Relaxed structures: K2AgGaH6

In K2AgGaH6 at 3 GPa, every Ag atom was replaced by Li, Cu or Au. Each began in the structure of K2AgGaH6, and the atoms and the lattice relaxed at 3 GPa within its symmetry.

K2AgGaH6 (Fm-3m), at 3 GPa, relaxed in PBEsol (VASP):
{"group": "Fm-3m", "cell": {"a": 7.612}, "sites": [["Ag", "4b", 0, 0, 0.5], ["Ga", "4a", 0, 0, 0], ["H", "24e", 0, 0, 0.2396], ["K", "8c", 0.25, 0.25, 0.25]]}

K2LiGaH6 (Fm-3m), at 3 GPa, relaxed in PBEsol (VASP):
{"group": "Fm-3m", "cell": {"a": 7.508}, "sites": [["Ga", "4a", 0, 0, 0], ["H", "24e", 0, 0, 0.2356], ["K", "8c", 0.25, 0.25, 0.25], ["Li", "4b", 0, 0, 0.5]]}

K2CuGaH6 (Fm-3m), at 3 GPa, relaxed in PBEsol (VASP):
{"group": "Fm-3m", "cell": {"a": 7.387}, "sites": [["Cu", "4b", 0, 0, 0.5], ["Ga", "4a", 0, 0, 0], ["H", "24e", 0, 0, 0.2538], ["K", "8c", 0.25, 0.25, 0.25]]}

K2AuGaH6 (Fm-3m), at 3 GPa, relaxed in PBEsol (VASP):
{"group": "Fm-3m", "cell": {"a": 7.626}, "sites": [["Au", "4b", 0, 0, 0.5], ["Ga", "4a", 0, 0, 0], ["H", "24e", 0, 0, 0.2509], ["K", "8c", 0.25, 0.25, 0.25]]}
